Relaxed structures from a DFT study of Mo(CO)6 adsorbed on Mo(321)

They can include metastable forms and reference structures, such as a clean host or a free molecule. Learned potentials proposed many of the starting structures, and made any amorphous part.

A slab (C6Mo100O6), relaxed in rev-vdW-DF2 with the first 45 atoms held:
112
Lattice="13.6343 0 0 -5.9991 12.2436 0 0 0 25" pbc="T T F"
Mo 0 0 6
Mo 2.363 1.36 6
Mo 4.727 2.721 6
Mo 7.09 4.081 6
Mo 9.453 5.442 6
Mo -1.818 6.802 6
Mo 0.545 8.162 6
Mo 2.909 9.523 6
Mo 5.272 10.883 6
Mo 9.271 0.291 6.841
Mo 11.635 1.652 6.841
Mo 0.364 3.012 6.841
Mo 2.727 4.373 6.841
Mo 5.09 5.733 6.841
Mo 7.453 7.093 6.841
Mo -3.818 8.454 6.841
Mo -1.454 9.814 6.841
Mo 0.909 11.175 6.841
Mo 4.908 0.583 7.683
Mo 7.272 1.943 7.683
Mo 9.635 3.304 7.683
Mo -1.636 4.664 7.683
Mo 0.727 6.025 7.683
Mo 3.09 7.385 7.683
Mo 5.454 8.745 7.683
Mo 7.817 10.106 7.683
Mo -3.454 11.466 7.683
Mo 0.545 0.875 8.525
Mo 2.909 2.235 8.525
Mo 5.272 3.595 8.525
Mo 7.635 4.956 8.525
Mo 9.998 6.316 8.525
Mo -1.272 7.677 8.525
Mo 1.091 9.037 8.525
Mo 3.454 10.397 8.525
Mo 5.817 11.758 8.525
Mo 9.817 1.166 9.366
Mo 12.18 2.526 9.366
Mo 0.909 3.887 9.366
Mo 3.272 5.247 9.366
Mo 5.636 6.608 9.366
Mo 7.999 7.968 9.366
Mo -3.272 9.328 9.366
Mo -0.909 10.689 9.366
Mo 1.454 12.049 9.366
Mo 3.117 0.111 10.236
Mo 5.46 1.478 10.234
Mo 7.818 2.834 10.222
Mo 10.172 4.193 10.217
Mo -1.104 5.534 10.181
Mo 1.279 6.898 10.188
Mo 3.634 8.268 10.175
Mo 6.016 9.639 10.189
Mo -5.244 11.003 10.215
Mo -0.71 8.566 11.012
Mo 12.415 0.427 11.055
Mo 1.148 1.781 11.089
Mo 3.493 3.142 11.088
Mo 5.846 4.514 11.086
Mo 8.196 5.872 11.073
Mo -3.081 7.218 11.058
Mo 1.645 9.943 11.107
Mo 4.021 11.326 11.063
Mo 8.018 0.724 11.915
Mo 10.385 2.057 11.914
Mo -0.903 3.4 11.89
Mo 1.461 4.765 11.898
Mo 3.833 6.138 11.905
Mo 6.191 7.51 11.932
Mo 8.578 8.88 11.908
Mo -2.673 10.212 11.933
Mo -0.309 11.601 11.937
Mo -0.584 6.369 12.629
Mo 4.22 9.165 12.633
Mo 1.844 7.716 12.7
Mo 6.597 10.544 12.741
Mo 3.704 0.961 12.826
Mo 6.003 2.401 12.789
Mo 8.345 3.706 12.778
Mo 10.699 5.051 12.751
Mo -4.642 11.867 12.795
Mo 12.924 1.256 13.479
Mo 1.596 2.671 13.499
Mo 3.997 4.054 13.494
Mo 6.366 5.397 13.512
Mo 8.685 6.702 13.492
Mo -2.657 8.036 13.49
Mo 4.555 12.159 13.459
Mo -0.235 9.167 13.562
Mo 2.249 10.713 13.669
Mo 8.509 1.519 14.24
Mo 10.936 2.904 14.233
Mo 6.312 0.181 14.276
Mo -0.499 4.256 14.281
Mo 1.909 5.701 14.348
Mo 6.644 8.499 14.253
Mo -4.52 9.722 14.256
Mo -2.114 10.986 14.345
Mo 4.185 7.077 14.412
C 0.283 7.203 14.487
C 3.811 9.153 14.728
C 0.537 10.33 15.17
O -0.017 6.062 15.293
O 4.95 8.906 15.471
Mo 1.789 8.574 15.553
O -0.395 11.128 15.794
C 2.807 6.828 16.242
C 2.653 9.703 17.026
O 3.02 6.045 17.124
C 0.483 8.13 17.058
O 3.093 10.354 17.862
O -0.192 7.912 17.96

A slab (C6Mo100O6), relaxed in rev-vdW-DF2 with the first 45 atoms held:
112
Lattice="13.6343 0 0 -5.9991 12.2436 0 0 0 25" pbc="T T F"
Mo 0 0 6
Mo 2.363 1.36 6
Mo 4.727 2.721 6
Mo 7.09 4.081 6
Mo 9.453 5.442 6
Mo -1.818 6.802 6
Mo 0.545 8.162 6
Mo 2.909 9.523 6
Mo 5.272 10.883 6
Mo 9.271 0.291 6.841
Mo 11.635 1.652 6.841
Mo 0.364 3.012 6.841
Mo 2.727 4.373 6.841
Mo 5.09 5.733 6.841
Mo 7.453 7.093 6.841
Mo -3.818 8.454 6.841
Mo -1.454 9.814 6.841
Mo 0.909 11.175 6.841
Mo 4.908 0.583 7.683
Mo 7.272 1.943 7.683
Mo 9.635 3.304 7.683
Mo -1.636 4.664 7.683
Mo 0.727 6.025 7.683
Mo 3.09 7.385 7.683
Mo 5.454 8.745 7.683
Mo 7.817 10.106 7.683
Mo -3.454 11.466 7.683
Mo 0.545 0.875 8.525
Mo 2.909 2.235 8.525
Mo 5.272 3.595 8.525
Mo 7.635 4.956 8.525
Mo 9.998 6.316 8.525
Mo -1.272 7.677 8.525
Mo 1.091 9.037 8.525
Mo 3.454 10.397 8.525
Mo 5.817 11.758 8.525
Mo 9.817 1.166 9.366
Mo 12.18 2.526 9.366
Mo 0.909 3.887 9.366
Mo 3.272 5.247 9.366
Mo 5.636 6.608 9.366
Mo 7.999 7.968 9.366
Mo -3.272 9.328 9.366
Mo -0.909 10.689 9.366
Mo 1.454 12.049 9.366
Mo 3.087 0.122 10.233
Mo 5.445 1.477 10.218
Mo 7.809 2.813 10.177
Mo 10.184 4.174 10.192
Mo -1.081 5.545 10.164
Mo 1.298 6.916 10.181
Mo 3.664 8.28 10.209
Mo 6.029 9.635 10.232
Mo -5.266 11.009 10.233
Mo 8.194 5.849 11.009
Mo 12.394 0.417 11.074
Mo 1.095 1.802 11.104
Mo 3.469 3.155 11.074
Mo 5.844 4.501 11.077
Mo -3.068 7.234 11.077
Mo -0.704 8.598 11.071
Mo 1.692 9.954 11.055
Mo 4.057 11.299 11.082
Mo 8.013 0.7 11.902
Mo 10.363 2.039 11.884
Mo -0.936 3.424 11.937
Mo 1.458 4.798 11.938
Mo 3.866 6.156 11.915
Mo 6.222 7.497 11.928
Mo 8.605 8.899 11.916
Mo -2.698 10.243 11.917
Mo -0.335 11.572 11.909
Mo -0.5 6.459 12.624
Mo 5.949 2.305 12.712
Mo 8.341 3.696 12.696
Mo 10.775 5.058 12.653
Mo 1.874 7.819 12.735
Mo 3.601 0.989 12.785
Mo 4.264 9.143 12.792
Mo 6.614 10.493 12.816
Mo -4.726 11.931 12.779
Mo 1.686 2.729 13.502
Mo 4.008 3.998 13.495
Mo 8.718 6.606 13.459
Mo -0.146 9.443 13.483
Mo 2.195 10.761 13.476
Mo 4.505 12.15 13.488
Mo 12.869 1.309 13.577
Mo 6.281 5.288 13.589
Mo -2.417 7.982 13.762
Mo 6.192 0.176 14.214
Mo -2.205 11.033 14.228
Mo 8.425 1.472 14.27
Mo 10.621 2.995 14.337
Mo 1.863 5.805 14.257
Mo 4.404 7.001 14.25
Mo 6.803 8.284 14.322
Mo -4.448 9.685 14.263
C 9.105 4.645 14.48
Mo -0.547 4.233 14.561
C -0.974 6.428 14.697
O 7.821 4.143 14.764
C 9.582 7.609 15.225
C 0.065 2.495 15.308
Mo 10.646 5.778 15.399
O 0.157 6.154 15.469
O 0.089 1.381 15.82
O 8.587 8.348 15.8
C 11.535 3.933 16.099
O 11.124 2.907 16.659
C 9.625 5.611 17.136
O 9.043 5.515 18.125

A slab (C6Mo100O6), relaxed in rev-vdW-DF2 with the first 45 atoms held:
112
Lattice="13.6343 0 0 -5.9991 12.2436 0 0 0 25" pbc="T T F"
Mo 0 0 6
Mo 2.363 1.36 6
Mo 4.727 2.721 6
Mo 7.09 4.081 6
Mo 9.453 5.442 6
Mo -1.818 6.802 6
Mo 0.545 8.162 6
Mo 2.909 9.523 6
Mo 5.272 10.883 6
Mo 9.271 0.291 6.841
Mo 11.635 1.652 6.841
Mo 0.364 3.012 6.841
Mo 2.727 4.373 6.841
Mo 5.09 5.733 6.841
Mo 7.453 7.093 6.841
Mo -3.818 8.454 6.841
Mo -1.454 9.814 6.841
Mo 0.909 11.175 6.841
Mo 4.908 0.583 7.683
Mo 7.272 1.943 7.683
Mo 9.635 3.304 7.683
Mo -1.636 4.664 7.683
Mo 0.727 6.025 7.683
Mo 3.09 7.385 7.683
Mo 5.454 8.745 7.683
Mo 7.817 10.106 7.683
Mo -3.454 11.466 7.683
Mo 0.545 0.875 8.525
Mo 2.909 2.235 8.525
Mo 5.272 3.595 8.525
Mo 7.635 4.956 8.525
Mo 9.998 6.316 8.525
Mo -1.272 7.677 8.525
Mo 1.091 9.037 8.525
Mo 3.454 10.397 8.525
Mo 5.817 11.758 8.525
Mo 9.817 1.166 9.366
Mo 12.18 2.526 9.366
Mo 0.909 3.887 9.366
Mo 3.272 5.247 9.366
Mo 5.636 6.608 9.366
Mo 7.999 7.968 9.366
Mo -3.272 9.328 9.366
Mo -0.909 10.689 9.366
Mo 1.454 12.049 9.366
Mo 3.083 0.104 10.238
Mo 5.463 1.478 10.212
Mo 7.82 2.835 10.213
Mo 10.185 4.194 10.217
Mo -1.084 5.556 10.217
Mo 1.279 6.92 10.216
Mo 3.639 8.282 10.217
Mo 6.007 9.614 10.188
Mo -5.25 10.988 10.217
Mo 12.377 0.417 11.054
Mo 1.124 1.782 11.07
Mo 3.492 3.144 11.06
Mo 5.857 4.504 11.084
Mo 8.214 5.859 11.074
Mo -3.054 7.215 11.064
Mo -0.697 8.598 11.051
Mo 1.666 9.945 11.068
Mo 4.022 11.294 11.061
Mo 8.03 0.698 11.915
Mo 10.379 2.078 11.88
Mo -0.912 3.468 11.897
Mo 1.486 4.778 11.902
Mo 3.83 6.152 11.905
Mo 6.19 7.485 11.898
Mo 8.583 8.862 11.938
Mo -0.345 11.601 11.894
Mo -2.735 10.217 11.96
Mo 6.59 10.47 12.612
Mo -0.54 6.423 12.748
Mo 3.67 0.992 12.76
Mo 6.023 2.353 12.771
Mo 8.417 3.706 12.771
Mo 10.713 5.067 12.759
Mo 1.812 7.782 12.755
Mo 4.152 9.175 12.755
Mo -4.704 11.843 12.968
Mo 12.92 1.338 13.457
Mo 1.636 2.638 13.474
Mo 3.987 3.974 13.481
Mo 6.321 5.376 13.491
Mo 8.723 6.698 13.471
Mo -2.454 8.049 13.469
Mo -0.21 9.432 13.477
Mo 2.07 10.8 13.488
Mo 4.537 12.06 13.613
Mo 6.15 0.177 14.245
Mo 8.559 1.53 14.238
Mo -0.371 4.273 14.196
Mo 2.019 5.624 14.232
Mo 4.272 6.948 14.249
Mo 6.63 8.439 14.272
Mo -2.179 11.145 14.305
Mo 10.882 2.797 14.354
C 5.279 10.201 14.524
Mo 9.077 9.246 14.875
C -4.553 11.421 15.048
O 4.687 9.031 15.052
Mo 6.952 11.469 15.1
C 11.866 0.943 15.386
C -3.279 7.923 15.675
O -3.543 11.127 15.876
O 11.295 1.8 16.159
O -2.618 7.261 16.393
C 7.935 8.566 16.351
C 6.984 11.307 17.14
O 7.353 8.113 17.263
O 7.002 11.286 18.291

A slab (C6Mo100O6), relaxed in rev-vdW-DF2 with the first 45 atoms held:
112
Lattice="13.6343 0 0 -5.9991 12.2436 0 0 0 25" pbc="T T F"
Mo 0 0 6
Mo 2.363 1.36 6
Mo 4.727 2.721 6
Mo 7.09 4.081 6
Mo 9.453 5.442 6
Mo -1.818 6.802 6
Mo 0.545 8.162 6
Mo 2.909 9.523 6
Mo 5.272 10.883 6
Mo 9.271 0.291 6.841
Mo 11.635 1.652 6.841
Mo 0.364 3.012 6.841
Mo 2.727 4.373 6.841
Mo 5.09 5.733 6.841
Mo 7.453 7.093 6.841
Mo -3.818 8.454 6.841
Mo -1.454 9.814 6.841
Mo 0.909 11.175 6.841
Mo 4.908 0.583 7.683
Mo 7.272 1.943 7.683
Mo 9.635 3.304 7.683
Mo -1.636 4.664 7.683
Mo 0.727 6.025 7.683
Mo 3.09 7.385 7.683
Mo 5.454 8.745 7.683
Mo 7.817 10.106 7.683
Mo -3.454 11.466 7.683
Mo 0.545 0.875 8.525
Mo 2.909 2.235 8.525
Mo 5.272 3.595 8.525
Mo 7.635 4.956 8.525
Mo 9.998 6.316 8.525
Mo -1.272 7.677 8.525
Mo 1.091 9.037 8.525
Mo 3.454 10.397 8.525
Mo 5.817 11.758 8.525
Mo 9.817 1.166 9.366
Mo 12.18 2.526 9.366
Mo 0.909 3.887 9.366
Mo 3.272 5.247 9.366
Mo 5.636 6.608 9.366
Mo 7.999 7.968 9.366
Mo -3.272 9.328 9.366
Mo -0.909 10.689 9.366
Mo 1.454 12.049 9.366
Mo 3.093 0.119 10.207
Mo 5.464 1.476 10.213
Mo 7.837 2.831 10.217
Mo 10.197 4.19 10.215
Mo -1.077 5.547 10.203
Mo 1.285 6.897 10.214
Mo 3.645 8.269 10.221
Mo 6.008 9.625 10.21
Mo -5.258 10.996 10.195
Mo 12.387 0.404 11.034
Mo 1.097 1.785 11.078
Mo 3.458 3.145 11.087
Mo 5.859 4.492 11.063
Mo 8.211 5.862 11.06
Mo -3.058 7.231 11.075
Mo -0.691 8.589 11.073
Mo 1.663 9.934 11.06
Mo 4.017 11.286 11.063
Mo 8.024 0.702 11.908
Mo 10.399 2.072 11.935
Mo 1.449 4.809 11.942
Mo 3.852 6.141 11.89
Mo 6.215 7.488 11.905
Mo 8.568 8.878 11.892
Mo -2.69 10.244 11.908
Mo -0.323 11.589 11.904
Mo -0.876 3.413 11.999
Mo 3.704 1.05 12.744
Mo 10.739 5.116 12.72
Mo -0.523 6.499 12.743
Mo 6.547 10.464 12.714
Mo -4.71 11.904 12.711
Mo 6.049 2.348 12.773
Mo 8.412 3.681 12.793
Mo 1.846 7.79 12.79
Mo 4.175 9.113 12.758
Mo 4.019 3.983 13.473
Mo 6.365 5.307 13.48
Mo 8.713 6.677 13.506
Mo -2.591 8.081 13.509
Mo -0.202 9.451 13.495
Mo 2.13 10.763 13.479
Mo 4.502 12.031 13.478
Mo 12.776 1.06 13.576
Mo 1.599 2.562 13.741
Mo 4.362 6.935 14.221
Mo 6.795 8.337 14.236
Mo -2.192 11.179 14.197
Mo 6.19 0.196 14.257
Mo 8.538 1.456 14.283
Mo 10.935 3.107 14.336
Mo 2.119 5.598 14.28
Mo -4.651 9.622 14.253
Mo -0.606 4.526 14.379
C 1.057 0.656 14.609
O -4.239 11.692 14.914
C 11.46 1.231 15.177
C 1.082 3.691 15.399
O 10.212 1.417 15.667
O 1.037 4.91 15.941
Mo -0.165 1.935 16.042
C 12.826 0.381 17.178
C -1.178 3.207 17.246
C 1.471 1.857 17.253
O 6.467 11.741 17.825
O 2.389 1.781 17.942
O -1.734 3.905 17.985
